Relaxed crystal structures

CsCr3As3 (P21/m), relaxed in r2SCAN:
{"group": "P2_1/m", "cell": {"a": 9.781, "b": 4.271, "c": 9.834, "beta": 119.72}, "sites": [["Cs", "2e", 0.183, 0.25, 0.3321], ["Cr", "2e", 0.3295, 0.25, 0.799], ["Cr", "2e", 0.4794, 0.25, 0.1065], ["Cr", "2e", 0.7023, 0.25, 0.0311], ["As", "2e", 0.171, 0.25, 0.9418], ["As", "2e", 0.5478, 0.25, 0.7425], ["As", "2e", 0.7779, 0.25, 0.3214]]}

CsCr3As3 (P21/m), no spin, relaxed in r2SCAN:
{"group": "P2_1/m", "cell": {"a": 9.679, "b": 4.085, "c": 9.688, "beta": 119.33}, "sites": [["Cs", "2e", 0.1731, 0.25, 0.3322], ["Cr", "2e", 0.3552, 0.25, 0.8214], ["Cr", "2e", 0.4805, 0.25, 0.1049], ["Cr", "2e", 0.6733, 0.25, 0.0162], ["As", "2e", 0.1842, 0.25, 0.9516], ["As", "2e", 0.5459, 0.25, 0.7337], ["As", "2e", 0.7678, 0.25, 0.3099]]}

La3CrAs5 (P63/mcm), relaxed in r2SCAN:
{"group": "P6_3/mcm", "cell": {"a": 9.041, "c": 5.894}, "sites": [["La", "6g", 0.6241, 0, 0.25], ["Cr", "2b", 0, 0, 0], ["As", "6g", 0.2362, 0, 0.25], ["As", "4d", "1/3", "2/3", 0]]}

Ba3CrTe5 (P63/mcm), relaxed in r2SCAN:
{"group": "P6_3/mcm", "cell": {"a": 10.17, "c": 6.901}, "sites": [["Ba", "6g", 0.3838, 0, 0.25], ["Cr", "2b", 0, 0, 0], ["Te", "4d", "1/3", "2/3", 0], ["Te", "6g", 0.7788, 0, 0.25]]}

K3CrTe3 (P63/mcm), relaxed in r2SCAN:
{"group": "P6_3/mcm", "cell": {"a": 9.593, "c": 6.875}, "sites": [["K", "6g", 0.3942, 0, 0.25], ["Cr", "2b", 0, 0, 0], ["Te", "6g", 0.7612, 0, 0.25]]}

Cs3CrTe3 (P63/mcm), relaxed in r2SCAN:
{"group": "P6_3/mcm", "cell": {"a": 10.428, "c": 6.984}, "sites": [["Cs", "6g", 0.3936, 0, 0.25], ["Cr", "2b", 0, 0, 0], ["Te", "6g", 0.7812, 0, 0.25]]}

Cs2CrTe2 (P42/mcm), relaxed in r2SCAN:
{"group": "P4_2/mcm", "cell": {"a": 7.762, "c": 7.335}, "sites": [["Cs", "4i", 0.3019, 0.3019, 0], ["Cr", "2b", 0, 0, 0.25], ["Te", "4j", 0.1874, 0.1874, 0.5]]}

CsBa2CrTe4 (C2221), relaxed in r2SCAN:
{"group": "C222_1", "cell": {"a": 18.774, "b": 10.265, "c": 6.685}, "sites": [["Cs", "4b", 0, 0.4082, 0.25], ["Ba", "8c", 0.1783, 0.813, 0.2496], ["Cr", "4a", 0.0002, 0, 0], ["Te", "4b", 0, 0.7836, 0.25], ["Te", "4a", 0.3104, 0, 0], ["Te", "8c", 0.1062, 0.1131, 0.254]]}

Tl3CrTe3 (P63/m), relaxed in r2SCAN:
{"group": "P6_3/m", "cell": {"a": 9.312, "c": 6.525}, "sites": [["Tl", "6h", 0.5652, 0.8961, 0.25], ["Cr", "2b", 0, 0, 0], ["Te", "6h", 0.2751, 0.0724, 0.25]]}

CsTl2CrTe3 (Pm), relaxed in r2SCAN:
{"group": "Pm", "cell": {"a": 9.555, "b": 6.65, "c": 10.151, "beta": 118.35}, "sites": [["Cr", "2c", 0, 0.2503, 0], ["Te", "1a", 0.2618, 0, 0.056], ["Te", "1a", 0.9298, 0, 0.1773], ["Te", "1a", 0.8051, 0, 0.7463], ["Cs", "1a", 0.364, 0, 0.4572], ["Tl", "1a", 0.588, 0, 0.9177], ["Tl", "1a", 0.1185, 0, 0.7141], ["Te", "1b", 0.7389, 0.5, 0.9452], ["Te", "1b", 0.0682, 0.5, 0.8033], ["Te", "1b", 0.1888, 0.5, 0.2342], ["Cs", "1b", 0.8852, 0.5, 0.3638], ["Tl", "1b", 0.4069, 0.5, 0.0804], ["Tl", "1b", 0.6913, 0.5, 0.628]]}

Cs3Tl3Cr2Te6 (P-62m), relaxed in r2SCAN:
{"group": "P-62m", "cell": {"a": 10.515, "c": 6.617}, "sites": [["Cs", "3f", 0.4059, 0, 0], ["Tl", "3g", 0.6614, 0, 0.5], ["Cr", "2e", 0, 0, 0.2339], ["Te", "3f", 0.7724, 0, 0], ["Te", "3g", 0.2075, 0, 0.5]]}

CsTl2CrTe3 (P1), relaxed in r2SCAN:
{"group": "P1", "cell": {"a": 6.809, "b": 9.3, "c": 9.72, "alpha": 114.04, "beta": 101.02, "gamma": 103.7}, "sites": [["Cs", "1a", 0, 0, 0], ["Cs", "1a", 0.3856, 0.6514, 0.1971], ["Tl", "1a", 0.1979, 0.8729, 0.6403], ["Tl", "1a", 0.4253, 0.624, 0.7768], ["Tl", "1a", 0.7698, 0.3326, 0.9366], ["Tl", "1a", 0.788, 0.4766, 0.3688], ["Cr", "1a", 0.4372, 0.1869, 0.5164], ["Cr", "1a", 0.9359, 0.1888, 0.515], ["Te", "1a", 0.2777, 0.2731, 0.7879], ["Te", "1a", 0.2256, 0.3765, 0.4202], ["Te", "1a", 0.6657, 1.0058, 0.6161], ["Te", "1a", 0.5865, 0.0969, 0.2604], ["Te", "1a", 0.8341, 0.4783, 0.7016], ["Te", "1a", 1.0503, 0.9214, 0.3488]]}
